Relaxed crystal structures

MnPt3O6 (Cmmm), relaxed in r2SCAN+U:
{"group": "Cmmm", "cell": {"a": 7.15, "b": 10.036, "c": 3.189}, "sites": [["Pt", "2a", 0, 0, 0], ["Pt", "4f", 0.25, 0.25, 0.5], ["Mn", "2b", 0.5, 0, 0], ["O", "8p", 0.2102, 0.1281, 0], ["O", "4j", 0, 0.3466, 0.5]]}

MnU2O6 (Immm), relaxed in r2SCAN+U:
{"group": "Immm", "cell": {"a": 4.005, "b": 10.605, "c": 5.269}, "sites": [["Mn", "2a", 0, 0, 0], ["U", "4g", 0, 0.3327, 0], ["O", "4j", 0.5, 0, 0.2603], ["O", "8l", 0, 0.1723, 0.2548]]}

MnPd3O4 (Pm-3n), relaxed in r2SCAN+U:
{"group": "Pm-3n", "cell": {"a": 5.713}, "sites": [["Mn", "2a", 0, 0, 0], ["Pd", "6c", 0.25, 0, 0.5], ["O", "8e", 0.25, 0.25, 0.25]]}

MnPa2O6 (Immm), relaxed in r2SCAN+U:
{"group": "Immm", "cell": {"a": 3.814, "b": 11.189, "c": 5.304}, "sites": [["Mn", "2a", 0, 0, 0], ["Pa", "4g", 0, 0.3376, 0], ["O", "4j", 0.5, 0, 0.26], ["O", "8l", 0, 0.1712, 0.2556]]}

MnPa2O6 (C2/c), relaxed in r2SCAN+U:
{"group": "C2/c", "cell": {"a": 11.869, "b": 5.303, "c": 7.652, "beta": 109.1}, "sites": [["Mn", "4e", 0, -0.0023, 0.25], ["Pa", "8f", 0.3378, -0.0007, 0.4201], ["O", "8f", 0.0035, 0.2625, 0.9766], ["O", "8f", 0.1607, 0.2456, 0.3385], ["O", "8f", 0.183, 0.732, 0.3336]]}

MnUO4 (R-3m), relaxed in r2SCAN+U:
{"group": "R-3m", "cell": {"a": 3.869, "c": 16.531}, "sites": [["U", "3a", 0, 0, 0], ["Mn", "3b", 0, 0, 0.5], ["O", "6c", 0, 0, 0.118], ["O", "6c", 0, 0, 0.367]]}

MnNp2O6 (Immm), relaxed in r2SCAN+U:
{"group": "Immm", "cell": {"a": 3.982, "b": 10.472, "c": 5.296}, "sites": [["Mn", "2a", 0, 0, 0], ["Np", "4g", 0, 0.3317, 0], ["O", "4j", 0.5, 0, 0.261], ["O", "8l", 0, 0.1722, 0.2552]]}

MnMoO4 (I41/a), relaxed in r2SCAN+U:
{"group": "I4_1/a", "origin": 2, "cell": {"a": 5.022, "c": 10.912}, "sites": [["Mo", "4a", 0, 0.25, 0.125], ["Mn", "4b", 0, 0.25, 0.625], ["O", "16f", 0.1694, 0.9998, 0.2114]]}

MnPa2O6 (P-3m1), relaxed in r2SCAN+U:
{"group": "P-3m1", "cell": {"a": 3.879, "c": 8.84}, "sites": [["Mn", "1a", 0, 0, 0], ["Pa", "2d", "1/3", "2/3", 0.3206], ["O", "2d", "1/3", "2/3", 0.0934], ["O", "2c", 0, 0, 0.2649], ["O", "2d", "1/3", "2/3", 0.5839]]}

MnU2O6 (C2/m), relaxed in r2SCAN+U:
{"group": "C2/m", "cell": {"a": 6.59, "b": 4.015, "c": 8.548, "beta": 91.75}, "sites": [["Mn", "2a", 0, 0, 0], ["U", "4i", 0.3304, 0, 0.3226], ["O", "4i", 0.0012, 0, 0.7332], ["O", "4i", 0.3316, 0, 0.0921], ["O", "4i", 0.3344, 0, 0.5807]]}

MnPa2O6 (C2/c), relaxed in r2SCAN+U:
{"group": "C2/c", "cell": {"a": 6.555, "b": 11.126, "c": 6.578, "beta": 108.85}, "sites": [["Mn", "4e", 0, 0.0789, 0.25], ["Pa", "4e", 0, 0.415, 0.25], ["Pa", "4e", 0, 0.7566, 0.25], ["O", "8f", 0.1433, 0.0829, 0.6409], ["O", "8f", 0.1007, 0.4115, 0.6126], ["O", "8f", 0.1287, 0.7562, 0.6244]]}

MnAu2O4 (I41/a), relaxed in r2SCAN+U:
{"group": "I4_1/a", "origin": 2, "cell": {"a": 5.793, "c": 10.19}, "sites": [["Mn", "4b", 0, 0.25, 0.625], ["Au", "8c", 0, 0, 0], ["O", "16f", 0.1783, 0.9438, 0.1669]]}

MnSiO3 (Pnma), relaxed in r2SCAN+U:
{"group": "Pbnm", "cell": {"a": 4.925, "b": 4.996, "c": 7.024}, "sites": [["Mn", "4c", 0.9911, 0.0376, 0.25], ["Si", "4b", 0, 0.5, 0], ["O", "4c", 0.0838, 0.4795, 0.25], ["O", "8d", 0.7077, 0.2895, 0.0434]]}

MnPa2O6 (Cmcm), relaxed in r2SCAN+U:
{"group": "Cmcm", "cell": {"a": 5.309, "b": 15.981, "c": 5.335}, "sites": [["Mn", "4c", 0, 0.0747, 0.25], ["Pa", "4c", 0, 0.4213, 0.25], ["Pa", "4c", 0, 0.7498, 0.25], ["O", "8e", 0.2598, 0, 0], ["O", "16h", 0.2547, 0.1691, 0.9949]]}

MnPa2O6 (C2/c), relaxed in PBE+U:
{"group": "C2/c", "cell": {"a": 6.595, "b": 11.206, "c": 6.615, "beta": 108.84}, "sites": [["Mn", "4e", 0, 0.079, 0.25], ["Pa", "4e", 0, 0.4148, 0.25], ["Pa", "4e", 0, 0.7561, 0.25], ["O", "8f", 0.1444, 0.0839, 0.6418], ["O", "8f", 0.0989, 0.4115, 0.612], ["O", "8f", 0.1291, 0.7558, 0.624]]}

MnPt3O6 (Cmmm), relaxed in PBEsol:
{"group": "Cmmm", "cell": {"a": 7.111, "b": 9.976, "c": 3.172}, "sites": [["Pt", "2a", 0, 0, 0], ["Pt", "4f", 0.25, 0.25, 0.5], ["Mn", "2b", 0.5, 0, 0], ["O", "8p", 0.2124, 0.1268, 0], ["O", "4j", 0, 0.3507, 0.5]]}
